Relaxed structures from a DFT study of the Cu vacancy on Al/Cu-terminated C2/m CuAl(100)

They can include metastable forms and reference structures, such as a clean host or a free molecule. Learned potentials proposed many of the starting structures, and made any amorphous part.

A slab (Al36Cu39), relaxed in r2SCAN with the first 28 atoms held:
75
Lattice="8.1312 -6.8543 0 8.1312 6.8543 0 0 0 24" pbc="T T F"
Cu 6.098 -3.544 6.5
Cu 10.164 -3.544 6.5
Cu 6.098 3.31 6.5
Cu 10.164 3.31 6.5
Cu 8.131 -6.729 6.655
Cu 4.066 0.126 6.655
Cu 8.131 0.126 6.655
Cu 12.197 0.125 6.655
Al 2.033 -1.328 7.503
Al 6.098 -1.328 7.503
Al 10.164 -1.328 7.503
Al 14.23 -1.328 7.503
Al 8.131 -4.233 7.829
Al 4.066 2.622 7.829
Al 8.131 2.622 7.829
Al 12.197 2.622 7.829
Cu 2.033 1.122 7.965
Cu 6.098 1.122 7.965
Cu 10.164 1.122 7.965
Cu 14.23 1.122 7.965
Al 8.131 -6.851 9.033
Cu 6.098 -3.424 9.033
Cu 10.164 -3.424 9.033
Al 4.066 0.003 9.033
Al 8.131 0.003 9.033
Al 12.197 0.003 9.033
Cu 6.098 3.43 9.033
Cu 10.164 3.43 9.033
Cu 2.031 -1.095 10.075
Cu 6.105 -1.109 10.081
Cu 10.157 -1.109 10.081
Cu 14.231 -1.095 10.075
Al 4.069 -2.594 10.259
Al 8.131 -2.624 10.251
Al 12.193 -2.594 10.26
Al 8.131 4.266 10.256
Al 6.087 1.348 10.535
Al 10.175 1.348 10.535
Al 1.979 1.369 10.553
Al 14.284 1.368 10.553
Cu 4.056 -0.141 11.401
Cu 8.131 -0.133 11.4
Cu 12.207 -0.141 11.401
Cu 8.131 6.754 11.413
Cu 6.11 -3.274 11.633
Cu 10.152 -3.274 11.633
Cu 6.095 3.575 11.616
Cu 10.168 3.575 11.616
Al 8.131 2.139 12.291
Al 4.052 2.162 12.292
Al 12.21 2.162 12.293
Al 8.132 -4.705 12.628
Al 2.029 -0.863 12.694
Al 14.234 -0.863 12.694
Al 6.084 -0.814 12.722
Al 10.179 -0.814 12.722
Cu 8.131 -2.246 12.911
Cu 4.081 -2.307 13.014
Cu 12.182 -2.307 13.014
Cu 8.131 4.499 12.987
Cu 4.028 0.105 13.872
Cu 8.131 0.08 13.898
Cu 12.235 0.105 13.872
Cu 8.131 6.824 13.889
Al 6.19 -3.131 14.153
Al 10.073 -3.13 14.153
Al 6.075 3.711 14.183
Al 10.187 3.711 14.183
Al 1.918 1.14 14.623
Al 14.345 1.14 14.624
Al 6.064 1.098 14.718
Al 10.199 1.098 14.719
Cu 8.131 2.438 14.71
Cu 3.985 2.461 14.717
Cu 12.278 2.462 14.717

A slab (Al36Cu39), relaxed in r2SCAN with the first 28 atoms held:
75
Lattice="8.1312 -6.8543 0 8.1312 6.8543 0 0 0 24" pbc="T T F"
Cu 6.098 -3.544 6.5
Cu 10.164 -3.544 6.5
Cu 6.098 3.31 6.5
Cu 10.164 3.31 6.5
Cu 8.131 -6.729 6.655
Cu 4.066 0.126 6.655
Cu 8.131 0.126 6.655
Cu 12.197 0.125 6.655
Al 2.033 -1.328 7.503
Al 6.098 -1.328 7.503
Al 10.164 -1.328 7.503
Al 14.23 -1.328 7.503
Al 8.131 -4.233 7.829
Al 4.066 2.622 7.829
Al 8.131 2.622 7.829
Al 12.197 2.622 7.829
Cu 2.033 1.122 7.965
Cu 6.098 1.122 7.965
Cu 10.164 1.122 7.965
Cu 14.23 1.122 7.965
Al 8.131 -6.851 9.033
Cu 6.098 -3.424 9.033
Cu 10.164 -3.424 9.033
Al 4.066 0.003 9.033
Al 8.131 0.003 9.033
Al 12.197 0.003 9.033
Cu 6.098 3.43 9.033
Cu 10.164 3.43 9.033
Cu 2.034 -1.092 10.083
Cu 6.097 -1.09 10.075
Cu 10.173 -1.108 10.093
Cu 14.218 -1.11 10.087
Al 4.063 -2.586 10.237
Al 12.203 -2.627 10.233
Al 8.127 4.265 10.247
Al 8.129 -2.589 10.261
Al 10.147 1.344 10.544
Al 14.233 1.346 10.533
Al 2.093 1.368 10.549
Al 6.047 1.371 10.555
Cu 4.06 -0.082 11.422
Cu 8.149 -0.149 11.41
Cu 12.182 -0.125 11.404
Cu 8.141 6.703 11.403
Cu 6.091 -3.28 11.605
Cu 10.172 -3.258 11.591
Cu 6.108 3.584 11.622
Cu 10.149 3.59 11.603
Al 8.142 -4.684 12.262
Al 12.18 2.139 12.283
Al 8.12 2.172 12.288
Al 6.108 -0.86 12.669
Al 2.026 -0.827 12.731
Al 14.256 -0.793 12.732
Al 4.066 2.176 12.653
Cu 12.236 -2.235 12.843
Al 10.142 -0.934 12.815
Cu 4.031 -2.343 12.932
Cu 8.107 -2.344 13.047
Cu 8.119 4.576 13.031
Cu 8.187 -6.616 13.875
Cu 4.111 -0.073 13.896
Cu 8.085 0.103 13.869
Cu 12.186 0.059 13.896
Cu 10.293 -3.315 13.976
Al 6.008 3.736 14.149
Al 6.017 -3.124 14.159
Al 10.136 3.689 14.162
Al 2.285 1.198 14.62
Al 5.984 1.152 14.622
Al 10.117 1.069 14.715
Al 14.219 1.085 14.748
Cu 12.162 2.411 14.703
Cu 8.05 2.465 14.71
Al 8.278 -4.252 14.934

A slab (Al36Cu39), relaxed in r2SCAN with the first 28 atoms held:
75
Lattice="8.1312 -6.8543 0 8.1312 6.8543 0 0 0 24" pbc="T T F"
Cu 6.098 -3.544 6.5
Cu 10.164 -3.544 6.5
Cu 6.098 3.31 6.5
Cu 10.164 3.31 6.5
Cu 8.131 -6.729 6.655
Cu 4.066 0.126 6.655
Cu 8.131 0.126 6.655
Cu 12.197 0.125 6.655
Al 2.033 -1.328 7.503
Al 6.098 -1.328 7.503
Al 10.164 -1.328 7.503
Al 14.23 -1.328 7.503
Al 8.131 -4.233 7.829
Al 4.066 2.622 7.829
Al 8.131 2.622 7.829
Al 12.197 2.622 7.829
Cu 2.033 1.122 7.965
Cu 6.098 1.122 7.965
Cu 10.164 1.122 7.965
Cu 14.23 1.122 7.965
Al 8.131 -6.851 9.033
Cu 6.098 -3.424 9.033
Cu 10.164 -3.424 9.033
Al 4.066 0.003 9.033
Al 8.131 0.003 9.033
Al 12.197 0.003 9.033
Cu 6.098 3.43 9.033
Cu 10.164 3.43 9.033
Cu 2.033 -1.101 10.068
Cu 6.098 -1.106 10.075
Cu 10.164 -1.105 10.075
Cu 14.23 -1.1 10.068
Al 4.069 -2.594 10.256
Al 8.131 -2.61 10.27
Al 12.194 -2.594 10.256
Al 8.131 4.267 10.257
Al 6.091 1.353 10.528
Al 10.172 1.353 10.528
Al 2.009 1.352 10.563
Al 14.254 1.352 10.563
Cu 4.054 -0.138 11.396
Cu 8.131 -0.144 11.401
Cu 12.208 -0.138 11.396
Cu 8.131 6.712 11.429
Cu 6.089 3.577 11.615
Cu 10.173 3.577 11.615
Cu 6.107 -3.271 11.653
Cu 10.155 -3.271 11.653
Al 4.065 2.161 12.302
Al 8.131 2.152 12.285
Al 12.197 2.161 12.302
Al 8.131 -4.729 12.386
Al 1.985 -0.842 12.697
Al 6.078 -0.793 12.7
Al 10.184 -0.793 12.7
Al 14.277 -0.842 12.696
Cu 4.061 -2.288 12.979
Cu 8.131 -2.266 12.995
Cu 12.202 -2.288 12.978
Cu 8.131 4.533 12.964
Cu 3.978 0.102 13.88
Cu 8.131 0.117 13.875
Cu 12.284 0.102 13.88
Al 6.072 -3.018 14.229
Al 10.191 -3.017 14.229
Al 6.099 3.728 14.171
Al 10.164 3.728 14.171
Al 1.877 1.178 14.501
Al 14.385 1.178 14.501
Cu 8.131 -4.196 14.747
Al 6.062 1.093 14.706
Al 10.201 1.094 14.706
Cu 4.036 2.466 14.711
Cu 8.131 2.461 14.703
Cu 12.226 2.466 14.71

A slab (Al36Cu39), relaxed in r2SCAN with the first 28 atoms held:
75
Lattice="8.1312 -6.8543 0 8.1312 6.8543 0 0 0 24" pbc="T T F"
Cu 6.098 -3.544 6.5
Cu 10.164 -3.544 6.5
Cu 6.098 3.31 6.5
Cu 10.164 3.31 6.5
Cu 8.131 -6.729 6.655
Cu 4.066 0.126 6.655
Cu 8.131 0.126 6.655
Cu 12.197 0.125 6.655
Al 2.033 -1.328 7.503
Al 6.098 -1.328 7.503
Al 10.164 -1.328 7.503
Al 14.23 -1.328 7.503
Al 8.131 -4.233 7.829
Al 4.066 2.622 7.829
Al 8.131 2.622 7.829
Al 12.197 2.622 7.829
Cu 2.033 1.122 7.965
Cu 6.098 1.122 7.965
Cu 10.164 1.122 7.965
Cu 14.23 1.122 7.965
Al 8.131 -6.851 9.033
Cu 6.098 -3.424 9.033
Cu 10.164 -3.424 9.033
Al 4.066 0.003 9.033
Al 8.131 0.003 9.033
Al 12.197 0.003 9.033
Cu 6.098 3.43 9.033
Cu 10.164 3.43 9.033
Cu 2.033 -1.102 10.078
Cu 6.101 -1.107 10.082
Cu 10.164 -1.106 10.1
Cu 14.227 -1.107 10.082
Al 4.063 -2.591 10.258
Al 8.132 -2.603 10.253
Al 12.196 -2.603 10.253
Al 8.134 4.263 10.258
Al 2.033 1.355 10.54
Al 6.098 1.352 10.541
Al 10.164 1.352 10.538
Al 14.23 1.352 10.541
Cu 4.065 -0.154 11.408
Cu 8.136 -0.142 11.413
Cu 12.192 -0.142 11.413
Cu 8.131 6.7 11.408
Cu 6.092 -3.267 11.609
Cu 10.164 -3.277 11.62
Cu 6.105 3.588 11.609
Cu 10.164 3.592 11.615
Al 8.114 -4.701 12.32
Al 4.083 2.153 12.32
Al 8.15 2.166 12.286
Al 12.178 2.166 12.286
Al 6.094 -0.851 12.737
Al 14.234 -0.852 12.737
Al 2.033 -0.832 12.717
Al 10.164 -0.9 12.776
Cu 4.073 -2.309 13.047
Cu 8.119 -2.317 12.959
Cu 12.209 -2.318 12.958
Cu 8.123 4.545 13.048
Cu 8.158 -6.736 13.855
Cu 4.039 0.117 13.855
Cu 8.109 0.081 13.889
Cu 12.219 0.08 13.889
Cu 10.163 -3.136 14.069
Al 6.164 -3.216 14.152
Al 6.032 3.639 14.152
Al 10.164 3.711 14.188
Al 10.164 1.079 14.712
Cu 8.099 2.431 14.705
Cu 12.229 2.43 14.705
Al 6.042 1.051 14.799
Al 14.285 1.051 14.799
Al 8.515 -4.559 14.975
Al 3.682 2.295 14.975
